Relaxed structures from a DFT study of interstitial H near the interface of Si3N4 on the polar faces of GaN

They can include metastable forms and reference structures, such as a clean host or a free molecule. Learned potentials proposed many of the starting structures, and made any amorphous part.

A periodic cell (Ga75H22N146Si50, charge -1), relaxed in r2SCAN:
293
Lattice="11.4786 0 0 -0.4415 11.4701 0 -0.2932 -0.2245 23.9293" pbc="T T T"
H 7.347 10.469 0.044
N 10.157 1.314 0.478
N 0.054 6.669 0.563
N 7.021 2.002 0.85
N 3.887 2.755 0.823
N 9.244 4.443 0.767
N 6.18 4.999 0.751
N 2.182 8.895 0.837
N 10.55 9.68 0.805
N 4.307 11.126 0.783
N 1.692 0.476 0.857
N 0.835 3.617 0.88
N 3.093 5.815 0.881
N 5.29 8.116 0.885
N 8.33 7.388 0.951
N 7.437 10.456 1.046
Ga 8.764 2.534 1.283
Ga 9.25 11.046 1.324
Ga 3.388 0.95 1.441
Ga 0.41 1.733 1.362
Ga 5.723 3.212 1.418
Ga 4.803 6.288 1.385
Ga 1.812 7.064 1.366
Ga 10.152 7.875 1.363
Ga 0.859 10.224 1.397
Ga 6.533 0.313 1.454
Ga 2.641 4.118 1.476
Ga 11.008 4.912 1.458
Ga 7.874 5.598 1.474
Ga 7.024 8.658 1.545
Ga 3.938 9.37 1.489
N 8.812 2.538 3.306
N 10.126 7.879 3.328
N 9.24 10.973 3.316
N 6.541 0.226 3.415
N 3.488 0.983 3.403
N 0.371 1.777 3.351
N 5.67 3.295 3.385
N 2.599 4.033 3.421
N 10.995 4.864 3.375
N 7.894 5.582 3.399
N 4.841 6.348 3.375
N 1.711 7.12 3.357
N 3.924 9.393 3.412
N 0.831 10.155 3.371
N 7.019 8.649 3.46
Ga 1.696 0.485 3.985
Ga 10.109 1.27 4.007
Ga 7.026 2.026 3.963
Ga 3.922 2.763 4.036
Ga 0.83 3.54 4.008
Ga 9.229 4.3 3.996
Ga 6.119 5.062 4.025
Ga 3.051 5.84 3.977
Ga -0.032 6.636 4.03
Ga 8.364 7.37 4.018
Ga 5.248 8.113 4.05
Ga 2.138 8.891 4.021
Ga 10.544 9.68 3.983
Ga 7.47 10.461 4.006
Ga 4.353 11.187 4.054
N 7.013 2.01 5.94
N 9.223 4.3 5.949
N 3.031 5.831 5.949
N 10.535 9.671 5.945
N 1.694 0.481 5.964
N 10.101 1.247 5.972
N 3.91 2.765 5.987
N 0.82 3.534 5.965
N 6.122 5.057 5.97
N -0.059 6.608 5.976
N 8.349 7.37 5.963
N 5.234 8.119 5.989
N 2.136 8.899 5.972
N 7.46 10.438 5.964
N 4.347 11.182 6.001
Ga 6.564 0.231 6.6
Ga 3.451 0.987 6.623
Ga 0.387 1.755 6.629
Ga 8.768 2.515 6.591
Ga 5.681 3.266 6.596
Ga 2.586 4.048 6.603
Ga 10.987 4.811 6.598
Ga 7.89 5.578 6.568
Ga 4.79 6.324 6.6
Ga 1.72 7.108 6.596
Ga 10.107 7.902 6.607
Ga 7.009 8.649 6.578
Ga 3.9 9.393 6.609
Ga 0.814 10.174 6.621
Ga 9.221 10.934 6.616
N 8.755 2.511 8.545
N 5.665 3.252 8.547
N 10.989 4.806 8.55
N 7.877 5.582 8.506
N 4.784 6.305 8.548
N 1.711 7.104 8.537
N 6.994 8.643 8.523
N 3.888 9.372 8.549
N 6.544 0.209 8.563
N 3.443 0.982 8.578
N 0.386 1.744 8.601
N 2.575 4.035 8.562
N 10.103 7.921 8.557
N 0.812 10.163 8.593
N 9.211 10.923 8.577
Ga 9.2 4.315 9.132
Ga -0.061 6.616 9.143
Ga 8.329 7.369 9.127
Ga 5.23 8.099 9.139
Ga 10.082 1.241 9.199
Ga 6.988 1.993 9.192
Ga 3.894 2.766 9.218
Ga 0.829 3.53 9.246
Ga 6.124 5.032 9.158
Ga 3.007 5.817 9.2
Ga 2.129 8.873 9.221
Ga 7.439 10.412 9.193
Ga 4.314 11.156 9.177
Ga 1.703 0.457 9.281
Ga 10.541 9.693 9.291
N 8.328 7.381 11.041
N 10.052 1.246 11.138
N 9.183 4.344 11.055
N 6.127 4.991 11.107
N 2.986 5.814 11.143
N -0.082 6.641 11.062
N 5.232 8.056 11.072
N 4.265 11.102 11.11
N 6.981 1.967 11.159
N 3.884 2.766 11.17
N 0.813 3.535 11.242
N 2.13 8.837 11.174
N 7.417 10.4 11.161
N 1.705 0.435 11.255
N 10.539 9.747 11.322
Ga 6.463 0.162 11.721
Ga 8.762 2.567 11.7
Ga 10.942 4.873 11.661
Ga 7.856 5.624 11.722
Ga 4.781 6.26 11.698
Ga 10.071 7.904 11.747
Ga 6.983 8.591 11.708
Ga 3.916 9.29 11.747
Ga 5.655 3.224 11.779
Ga 1.649 7.057 11.82
Ga 3.474 0.971 11.864
Ga 0.341 1.715 11.851
Ga 2.589 4.061 11.92
Ga 9.113 11.005 11.879
Ga 0.916 10.112 12.004
H 3.714 1.113 13.437
H 0.204 1.502 13.385
N 6.089 0 13.55
N 8.937 2.936 13.552
N 10.76 5.195 13.59
N 8.049 5.753 13.64
N 4.99 6.103 13.588
N 9.949 7.813 13.641
N 6.955 8.271 13.592
N 1.348 7.129 13.738
N 4.029 8.681 13.724
N 2.929 4.286 13.786
N 9.008 -0.019 13.932
N 5.564 3.133 13.866
N 1.542 9.818 13.924
H -0.042 4.532 14.007
H 6.533 3.389 14.089
Si 9.126 4.556 14.093
H 4.225 9.614 14.12
Si 8.357 7.397 14.163
Si 5.461 7.61 14.19
Si 4.532 4.654 14.348
Si -0.269 6.83 14.283
H 0.439 2.635 14.439
Si 2.345 8.336 14.46
H 9.311 10.951 14.483
Si 5.592 1.326 14.59
Si 6.942 11.158 14.625
Si 8.828 1.698 14.715
N 0.534 3.387 15.125
Si 0.858 10.569 15.23
N 7.25 1.36 15.288
Si 2.151 3.91 15.255
N 1.499 0.77 15.51
N 10.626 10.615 15.631
N 3.341 2.728 15.814
N 9.187 4.287 15.758
N 4.633 0.45 15.89
N 10.096 1.812 15.912
N 5.64 7.64 15.898
N 8.399 7.792 15.874
N 6.564 10.149 15.926
N 11.004 6.746 16.028
N 4.675 4.839 16.071
N 2.759 8.044 16.126
Si 10.618 3.439 16.168
Si -0.119 0.756 16.282
Si 2.996 1.172 16.273
H 8.99 5.046 16.399
N 1.916 5.273 16.365
Si 6.988 8.556 16.46
N 1.211 9.946 16.848
Si 4.312 7.928 16.876
Si 5.237 10.846 16.914
Si 4.502 3.346 16.957
Si 9.689 7.47 16.955
H 6.403 2.072 17.07
Si 0.47 5.759 17.15
Si 3.406 5.404 17.187
Si -0.44 10.105 17.245
N 4.187 9.577 17.498
N -0.381 4.197 17.598
Si 2.459 9.154 17.588
N 5.645 2.349 17.696
N 2.562 1.349 17.922
H 6.766 5.699 17.949
N 10.198 8.857 17.924
N -0.146 0.22 17.973
N 3.438 3.996 18.141
N 3.951 6.739 18.074
N 6.788 0.086 18.176
N 9.268 6.311 18.16
N 7.029 8.731 18.166
H 1.988 0.62 18.319
H 9.022 2.093 18.278
N 0.5 6.792 18.564
Si 2.7 2.728 18.942
Si 7.321 10.332 18.895
N 9.755 2.153 18.984
Si 7.821 5.723 18.972
Si 5.806 1.247 19.13
Si 10.156 3.852 19.057
N 2.043 8.883 19.327
Si 10.395 0.637 19.386
Si 10.487 6.479 19.385
N 8.474 4.236 19.532
N 8.948 10.664 19.468
Si 10.051 9.274 19.63
Si 6.465 8.063 19.738
Si 4.149 6.318 19.816
N 4.918 -0.13 19.942
Si 1.489 7.323 19.926
N 3.94 2.299 20.04
N 1.367 3.067 19.996
N 5.178 5.049 20.115
N 10.98 4.969 20.082
N 2.441 5.932 20.239
N 6.385 2.394 20.332
N 7.436 6.779 20.292
N 9.831 7.759 20.334
N 4.825 7.954 20.251
N 6.634 9.703 20.343
N 2.136 0.361 20.523
Si 5.006 3.501 20.643
Si 1.165 4.704 20.627
N -0.08 9.922 20.572
Si 1.685 10.099 20.59
Si 3.785 0.77 20.787
Si 7.761 3.225 20.754
Si 4.727 9.706 20.799
N 10.988 1.016 21.094
Si 1.141 1.654 21.068
H -0.433 10.751 21.067
H 8.664 2.082 21.253
Si 8.632 7.285 21.488
N 0.645 7.433 21.577
H 0.081 8.28 21.556
N 3.083 9.868 21.703
Si 7.19 9.953 21.974
N 8.771 -0.185 22.283
N 7.499 4.068 22.274
N 0.83 4.89 22.347
H 9.143 10.661 22.257
Si 9.764 1.338 22.446
N 4.64 3.618 22.37
N 9.564 6.01 22.394
N 8.056 8.56 22.403
N 5.484 10.118 22.412
N 4.091 0.946 22.462
N 1.734 2.348 22.548
H 5.786 6.081 22.52
N 10.252 3.094 22.615
Si -0.152 6.268 22.664
Si 9.068 4.396 22.934
Si 5.916 4.665 22.906
Si 3.513 2.446 23.019
Si 4.022 10.83 22.954
Si 0.47 3.41 23.085
H 1.945 8.674 23.743
H 10.219 9.425 23.714
H 5.042 7.96 23.795
H 7.975 7.362 23.866

A periodic cell (Ga75H22N146Si50, charge +1), relaxed in HSE06:
293
Lattice="11.4786 0 0 -0.4415 11.4701 0 -0.2932 -0.2245 23.9293" pbc="T T T"
H 7.222 10.282 0.015
N 10.149 1.217 0.427
N 0.028 6.626 0.54
N 9.181 4.4 0.683
N 1.683 0.423 0.843
N 6.976 1.965 0.809
N 3.832 2.71 0.837
N 0.755 3.559 0.829
N 6.13 4.979 0.758
N 2.161 8.852 0.83
N 10.535 9.63 0.785
N 4.298 11.084 0.774
N 3.053 5.771 0.876
N 8.304 7.353 0.924
N 5.262 8.078 0.894
N 7.41 10.4 0.999
Ga 8.818 2.512 1.261
Ga 9.231 10.955 1.322
Ga 0.408 1.671 1.353
Ga 5.622 3.23 1.442
Ga 10.958 4.882 1.414
Ga 4.743 6.269 1.419
Ga 1.777 7.026 1.368
Ga 10.135 7.835 1.353
Ga 0.836 10.175 1.392
Ga 6.493 0.195 1.48
Ga 3.362 0.895 1.458
Ga 2.566 4.085 1.468
Ga 7.845 5.563 1.461
Ga 3.904 9.325 1.495
Ga 6.997 8.603 1.562
N 8.776 2.494 3.238
N 0.345 1.738 3.327
N 10.962 4.826 3.332
N 10.102 7.841 3.311
N 9.212 10.932 3.293
N 6.529 0.205 3.394
N 3.47 0.944 3.401
N 5.658 3.249 3.362
N 2.567 3.995 3.405
N 7.87 5.545 3.376
N 4.812 6.311 3.384
N 1.688 7.085 3.35
N 3.907 9.361 3.41
N 0.81 10.119 3.361
N 6.998 8.611 3.461
Ga 1.673 0.445 3.991
Ga 10.088 1.227 3.991
Ga 7.008 1.992 3.99
Ga 3.889 2.727 4.037
Ga 0.797 3.504 4.001
Ga 9.207 4.267 3.979
Ga 6.101 5.033 4.029
Ga 3.018 5.803 3.987
Ga -0.056 6.596 4.021
Ga 8.349 7.332 4.023
Ga 2.116 8.856 4.027
Ga 10.528 9.639 3.981
Ga 7.456 10.419 4.016
Ga 5.225 8.079 4.064
Ga 4.33 11.151 4.066
N 10.086 1.22 5.946
N 7.004 1.982 5.935
N 0.805 3.505 5.95
N 9.21 4.266 5.923
N 3.018 5.8 5.946
N 10.523 9.643 5.935
N 1.683 0.453 5.957
N 3.901 2.738 5.976
N 6.111 5.025 5.96
N -0.071 6.577 5.961
N 8.339 7.339 5.957
N 5.223 8.09 5.991
N 2.126 8.87 5.969
N 7.448 10.411 5.957
N 4.341 11.155 5.998
Ga 6.555 0.201 6.612
Ga 3.441 0.96 6.628
Ga 0.376 1.727 6.626
Ga 8.763 2.489 6.595
Ga 5.668 3.241 6.604
Ga 2.572 4.02 6.604
Ga 10.976 4.783 6.593
Ga 7.882 5.547 6.568
Ga 4.779 6.295 6.606
Ga 1.708 7.08 6.598
Ga 10.1 7.873 6.607
Ga 7 8.619 6.584
Ga 3.89 9.364 6.619
Ga 0.805 10.146 6.625
Ga 9.212 10.907 6.615
N 8.757 2.493 8.539
N 5.665 3.232 8.546
N 10.989 4.786 8.54
N 7.878 5.559 8.5
N 4.787 6.283 8.547
N 1.715 7.083 8.536
N 6.995 8.623 8.522
N 6.546 0.19 8.564
N 3.444 0.961 8.577
N 0.385 1.724 8.593
N 2.575 4.014 8.557
N 10.106 7.899 8.551
N 3.89 9.352 8.553
N 0.813 10.143 8.59
N 9.211 10.905 8.57
Ga 9.204 4.297 9.134
Ga -0.056 6.596 9.143
Ga 8.332 7.349 9.126
Ga 5.232 8.077 9.147
Ga 10.085 1.223 9.199
Ga 6.991 1.975 9.196
Ga 3.894 2.745 9.222
Ga 0.831 3.51 9.243
Ga 6.127 5.013 9.164
Ga 3.011 5.795 9.204
Ga 2.131 8.854 9.225
Ga 7.442 10.392 9.196
Ga 4.316 11.136 9.184
Ga 1.704 0.437 9.284
Ga 10.543 9.674 9.288
N 8.343 7.371 11.039
N 10.063 1.239 11.136
N 9.199 4.335 11.055
N 6.142 4.978 11.111
N 3.005 5.798 11.148
N -0.061 6.629 11.061
N 5.246 8.04 11.081
N 4.28 11.085 11.117
N 6.993 1.957 11.159
N 3.896 2.752 11.173
N 0.829 3.525 11.236
N 2.145 8.827 11.18
N 7.429 10.389 11.162
N 1.716 0.422 11.26
N 10.552 9.736 11.318
Ga 6.476 0.153 11.722
Ga 8.774 2.56 11.702
Ga 10.961 4.862 11.656
Ga 7.871 5.617 11.72
Ga 4.798 6.244 11.711
Ga 10.09 7.89 11.736
Ga 6.998 8.58 11.709
Ga 0.353 1.708 11.847
Ga 5.665 3.211 11.778
Ga 1.674 7.047 11.82
Ga 3.93 9.274 11.752
Ga 3.488 0.956 11.865
Ga 2.605 4.048 11.926
Ga 9.128 10.997 11.867
Ga 0.928 10.099 12.007
H 3.737 1.106 13.447
H 0.214 1.519 13.392
N 6.112 0.01 13.557
N 8.949 2.945 13.553
N 10.799 5.191 13.59
N 8.087 5.766 13.634
N 5.019 6.087 13.605
N 9.995 7.807 13.633
N 6.984 8.269 13.599
N 1.399 7.124 13.743
N 4.059 8.667 13.745
N 2.952 4.27 13.804
N 9.03 -0.005 13.941
N 5.58 3.123 13.876
H -0.012 4.529 14.011
N 1.57 9.808 13.959
H 6.55 3.378 14.091
Si 9.158 4.566 14.081
H 4.266 9.601 14.127
Si 8.401 7.405 14.152
Si 5.496 7.596 14.196
Si -0.22 6.828 14.267
Si 4.555 4.637 14.362
H 0.459 2.655 14.467
Si 2.383 8.331 14.482
H 9.327 10.97 14.489
Si 5.618 1.335 14.59
Si 6.966 11.177 14.625
Si 8.846 1.712 14.717
N 0.561 3.394 15.165
N 7.268 1.37 15.295
Si 2.182 3.907 15.276
Si 0.906 10.595 15.252
N 1.535 0.801 15.511
N 9.211 4.319 15.748
N 10.683 10.647 15.675
N 4.668 0.468 15.909
N 10.109 1.834 15.913
N 3.375 2.741 15.856
N 5.696 7.641 15.908
N 8.469 7.847 15.861
N 6.594 10.169 15.93
N -0.389 6.778 16.018
N 4.707 4.83 16.093
Si 10.621 3.458 16.174
N 2.809 8.036 16.174
Si -0.086 0.804 16.277
Si 3.032 1.177 16.282
H 9.048 5.108 16.358
N 1.952 5.248 16.412
Si 7.04 8.58 16.437
Si 9.808 7.576 16.898
Si 4.381 7.925 16.901
N 1.295 10.025 16.893
Si 5.276 10.86 16.913
Si 4.541 3.341 16.986
H 6.421 2.051 17.072
Si 3.449 5.392 17.205
Si 0.495 5.747 17.157
Si -0.357 10.195 17.292
N 4.25 9.574 17.525
N 11.069 4.211 17.619
Si 2.516 9.161 17.594
N 5.698 2.359 17.729
N 2.6 1.353 17.93
H 6.807 6.055 17.866
N 10.311 8.909 17.934
N -0.131 0.313 18
N 9.403 6.432 18.1
N 4.069 6.695 18.105
N 6.846 0.115 18.173
N 3.513 4.005 18.213
N 7.088 8.763 18.155
H 2.037 0.62 18.33
H 8.788 2.134 18.587
N 0.608 6.742 18.594
Si 7.935 5.997 18.81
Si 2.688 2.728 18.937
Si 7.374 10.358 18.869
Si 5.903 1.27 19.143
N 9.649 2.205 19.123
Si 10.066 3.891 19.053
N 8.36 4.429 19.349
N 2.116 8.846 19.333
Si 10.375 0.683 19.407
Si 10.572 6.514 19.381
N 8.984 10.673 19.482
Si 10.113 9.299 19.628
Si 6.508 8.127 19.717
Si 4.28 6.274 19.82
Si 1.61 7.266 19.935
N 4.988 -0.075 19.959
N 1.321 3.035 19.971
N 3.835 2.284 20.119
N 10.934 4.976 20.084
N 5.439 4.89 20.192
N 2.572 5.862 20.277
N 7.502 6.866 20.265
N 9.901 7.78 20.323
N 4.902 7.922 20.272
N 6.645 9.759 20.317
N 6.42 2.454 20.388
Si 7.117 4.04 20.437
N 2.151 0.32 20.513
Si 1.135 4.662 20.609
N -0.023 9.895 20.581
Si 1.719 10.062 20.568
Si 3.784 0.725 20.8
Si 4.908 3.351 20.764
Si 4.785 9.731 20.794
Si 1.142 1.605 21.044
N 11.001 0.95 21.129
H -0.382 10.703 21.101
Si 8.696 7.392 21.473
H 0.153 8.222 21.498
N 0.699 7.363 21.552
H 7.649 0.932 21.672
N 3.139 9.882 21.667
Si 7.258 10.101 21.915
N 8.357 0.319 22.093
N 7.363 4.283 22.186
N 0.777 4.829 22.321
N 8.209 8.765 22.335
N 4.533 3.616 22.426
N 9.542 6.033 22.367
N 5.529 10.14 22.402
N 4.095 0.937 22.482
Si 9.807 1.268 22.479
N 1.68 2.3 22.538
N 10.118 3.036 22.523
H 5.491 6.129 22.565
Si -0.165 6.234 22.639
Si 8.974 4.404 22.832
Si 5.784 4.731 22.93
Si 4.043 10.81 22.945
Si 3.418 2.399 23.041
Si 0.382 3.353 23.036
H 6.608 1.692 23.722
H 1.922 8.626 23.739
H 10.169 9.387 23.696
H 7.963 7.285 23.845
H 5.006 7.907 23.806

A periodic cell (Ga75H22N146Si50, charge -1), relaxed in HSE06:
293
Lattice="11.4786 0 0 -0.4415 11.4701 0 -0.2932 -0.2245 23.9293" pbc="T T T"
H 7.315 10.33 0.04
N 10.179 1.267 0.467
N 0.056 6.656 0.565
N 6.186 4.989 0.749
N 7.035 1.978 0.844
N 3.894 2.746 0.82
N 9.247 4.429 0.758
N 2.189 8.881 0.839
N 10.557 9.662 0.802
N 4.318 11.112 0.774
N 1.706 0.461 0.873
N 0.835 3.601 0.878
N 3.095 5.802 0.901
N 5.295 8.101 0.896
N 8.335 7.377 0.95
N 7.442 10.421 1.034
Ga 8.778 2.519 1.277
Ga 9.253 11.008 1.326
Ga 6.545 0.284 1.447
Ga 3.404 0.938 1.435
Ga 0.425 1.716 1.362
Ga 5.734 3.197 1.404
Ga 4.806 6.272 1.389
Ga 1.813 7.052 1.369
Ga 10.16 7.862 1.364
Ga 0.863 10.208 1.394
Ga 2.643 4.101 1.477
Ga 11.011 4.9 1.451
Ga 7.879 5.581 1.473
Ga 3.942 9.359 1.488
Ga 7.026 8.633 1.568
N 0.375 1.764 3.349
N 8.821 2.523 3.297
N 10.128 7.866 3.33
N 9.24 10.958 3.313
N 6.55 0.21 3.408
N 3.498 0.97 3.4
N 5.679 3.28 3.375
N 2.603 4.018 3.422
N 10.999 4.852 3.37
N 7.9 5.568 3.397
N 4.846 6.334 3.379
N 1.714 7.108 3.36
N 3.93 9.381 3.412
N 0.833 10.141 3.371
N 7.024 8.631 3.475
Ga 1.704 0.473 3.978
Ga 10.114 1.255 4.003
Ga 7.033 2.011 3.956
Ga 3.93 2.75 4.032
Ga 0.833 3.527 4.006
Ga 9.236 4.287 3.993
Ga 6.125 5.047 4.023
Ga 3.054 5.826 3.974
Ga -0.028 6.623 4.03
Ga 8.371 7.353 4.025
Ga 2.142 8.88 4.021
Ga 10.549 9.667 3.983
Ga 7.474 10.446 4.011
Ga 5.249 8.099 4.055
Ga 4.36 11.175 4.052
N 7.018 1.999 5.935
N 9.227 4.289 5.946
N 3.035 5.82 5.947
N 10.538 9.661 5.944
N 1.7 0.471 5.959
N 10.105 1.236 5.968
N 3.916 2.755 5.984
N 0.823 3.525 5.964
N 6.126 5.046 5.968
N -0.055 6.598 5.976
N 8.354 7.358 5.968
N 5.237 8.109 5.993
N 2.141 8.889 5.972
N 7.464 10.428 5.966
N 4.353 11.172 5.999
Ga 6.569 0.222 6.6
Ga 3.457 0.977 6.62
Ga 0.392 1.745 6.625
Ga 8.772 2.505 6.589
Ga 5.686 3.255 6.594
Ga 2.591 4.038 6.6
Ga 10.991 4.801 6.596
Ga 7.894 5.566 6.569
Ga 4.794 6.312 6.6
Ga 1.724 7.098 6.595
Ga 10.112 7.892 6.609
Ga 7.013 8.639 6.58
Ga 3.904 9.384 6.61
Ga 0.818 10.165 6.618
Ga 9.225 10.924 6.616
N 8.759 2.505 8.543
N 5.669 3.245 8.545
N 10.992 4.799 8.548
N 7.88 5.574 8.507
N 4.788 6.297 8.548
N 1.715 7.096 8.537
N 6.996 8.637 8.525
N 3.892 9.366 8.55
N 6.549 0.203 8.563
N 3.448 0.975 8.575
N 0.389 1.738 8.597
N 2.579 4.029 8.559
N 10.106 7.914 8.558
N 0.814 10.156 8.589
N 9.213 10.917 8.577
Ga 9.204 4.308 9.132
Ga -0.058 6.609 9.143
Ga 8.331 7.362 9.127
Ga 5.232 8.091 9.14
Ga 10.086 1.235 9.197
Ga 6.992 1.987 9.192
Ga 3.898 2.759 9.216
Ga 0.833 3.524 9.242
Ga 6.127 5.025 9.16
Ga 3.011 5.811 9.2
Ga 2.131 8.867 9.219
Ga 7.441 10.406 9.195
Ga 4.319 11.149 9.177
Ga 1.707 0.45 9.276
Ga 10.544 9.687 9.29
N 8.329 7.377 11.04
N 10.054 1.244 11.136
N 9.187 4.341 11.055
N 6.13 4.986 11.109
N 2.99 5.812 11.144
N -0.08 6.638 11.061
N 5.234 8.05 11.073
N 4.272 11.095 11.111
N 1.707 0.43 11.246
N 6.983 1.966 11.158
N 3.888 2.762 11.168
N 0.817 3.534 11.237
N 2.132 8.834 11.172
N 7.418 10.397 11.165
N 10.54 9.744 11.32
Ga 6.465 0.163 11.725
Ga 8.765 2.565 11.701
Ga 10.946 4.871 11.661
Ga 7.859 5.622 11.722
Ga 4.785 6.255 11.703
Ga 10.071 7.9 11.744
Ga 6.984 8.586 11.709
Ga 3.917 9.283 11.744
Ga 0.346 1.713 11.841
Ga 5.655 3.22 11.781
Ga 1.651 7.056 11.82
Ga 3.476 0.965 11.858
Ga 2.594 4.058 11.919
Ga 9.115 11.005 11.875
Ga 0.917 10.111 12.001
H 3.693 1.107 13.435
H 0.214 1.499 13.382
N 6.096 0.027 13.557
N 8.941 2.94 13.551
N 10.767 5.198 13.59
N 8.056 5.753 13.638
N 4.996 6.096 13.594
N 9.946 7.811 13.636
N 6.952 8.265 13.592
N 1.343 7.141 13.737
N 4.027 8.677 13.723
N 2.93 4.291 13.788
N 9.01 -0.006 13.94
N 5.561 3.132 13.876
N 1.54 9.825 13.927
H -0.041 4.537 14.013
H 6.528 3.393 14.096
Si 9.135 4.56 14.09
H 4.228 9.606 14.121
Si 8.356 7.396 14.163
Si 5.46 7.606 14.191
Si -0.272 6.836 14.281
Si 4.528 4.652 14.358
H 0.452 2.634 14.454
Si 2.343 8.345 14.461
H 9.31 10.968 14.491
Si 5.604 1.344 14.604
Si 6.945 11.178 14.632
Si 8.837 1.71 14.721
N 0.541 3.394 15.128
Si 0.864 10.579 15.236
N 7.259 1.373 15.299
Si 2.154 3.924 15.261
N 1.505 0.778 15.522
N 10.635 10.629 15.636
N 3.34 2.742 15.817
N 9.192 4.291 15.751
N 4.639 0.47 15.893
N 10.109 1.823 15.913
N 5.642 7.647 15.898
N 8.399 7.806 15.87
N 6.562 10.161 15.923
N 11.001 6.762 16.024
N 4.664 4.846 16.082
N 2.763 8.054 16.127
Si 10.625 3.452 16.165
Si -0.11 0.765 16.292
Si 3.002 1.187 16.281
H 8.995 5.046 16.394
N 1.91 5.286 16.367
Si 6.987 8.569 16.455
N 1.216 9.954 16.85
Si 4.316 7.939 16.876
Si 5.24 10.859 16.914
Si 4.488 3.355 16.97
Si 9.692 7.492 16.951
H 6.383 2.074 17.071
Si 0.461 5.773 17.146
Si 3.396 5.415 17.194
Si -0.432 10.116 17.249
N 4.187 9.588 17.49
N 11.091 4.227 17.59
Si 2.462 9.156 17.586
N 5.627 2.349 17.7
N 2.561 1.367 17.927
N 10.196 8.875 17.925
N -0.149 0.222 17.98
H 6.743 5.803 17.981
N 3.942 6.754 18.075
N 6.792 0.102 18.171
H 9.086 2.092 18.233
N 3.427 4.009 18.153
N 9.268 6.338 18.154
N 7.032 8.751 18.163
H 1.993 0.633 18.323
N 0.5 6.803 18.559
Si 7.325 10.348 18.887
N 9.801 2.172 18.953
Si 2.688 2.739 18.956
Si 10.142 3.876 19.042
Si 7.824 5.777 18.978
Si 5.816 1.261 19.131
N 2.049 8.885 19.322
Si 10.398 0.649 19.398
Si 10.489 6.492 19.376
N 8.457 4.271 19.482
N 8.947 10.677 19.499
Si 10.062 9.291 19.632
Si 6.469 8.089 19.738
Si 4.146 6.335 19.815
N 4.926 -0.103 19.939
Si 1.485 7.326 19.924
N 1.339 3.067 19.999
N 3.911 2.324 20.069
N 10.967 4.983 20.079
N 5.176 5.074 20.136
N 2.434 5.935 20.236
N 4.83 7.976 20.24
N 6.369 2.428 20.321
N 7.453 6.827 20.317
N 9.855 7.772 20.326
N 6.634 9.73 20.333
N 2.137 0.368 20.522
Si 4.997 3.517 20.644
Si 1.149 4.71 20.624
N -0.06 9.925 20.562
Si 1.697 10.105 20.579
Si 7.759 3.266 20.716
Si 3.786 0.782 20.79
Si 4.745 9.727 20.794
N 10.978 0.99 21.122
Si 1.137 1.652 21.074
H 8.76 2.255 21.078
H -0.433 10.712 21.102
Si 8.66 7.354 21.49
H 0.079 8.275 21.545
N 0.644 7.43 21.575
N 3.099 9.886 21.687
Si 7.242 10.055 21.935
N 8.39 0.201 22.255
N 7.492 4.086 22.262
N 0.811 4.883 22.344
N 4.641 3.624 22.375
N 9.555 6.032 22.401
N 8.174 8.709 22.364
N 5.505 10.128 22.4
N 4.096 0.948 22.465
Si 9.801 1.301 22.487
N 1.734 2.347 22.549
H 5.772 6.094 22.536
H 7.596 0.742 22.611
N 10.242 3.07 22.629
Si -0.161 6.267 22.659
Si 9.061 4.395 22.92
Si 5.917 4.672 22.899
Si 4.038 10.831 22.942
Si 3.517 2.449 23.013
Si 0.462 3.401 23.083
H 1.949 8.66 23.748
H 10.187 9.418 23.713
H 5.053 7.947 23.808
H 7.987 7.322 23.87
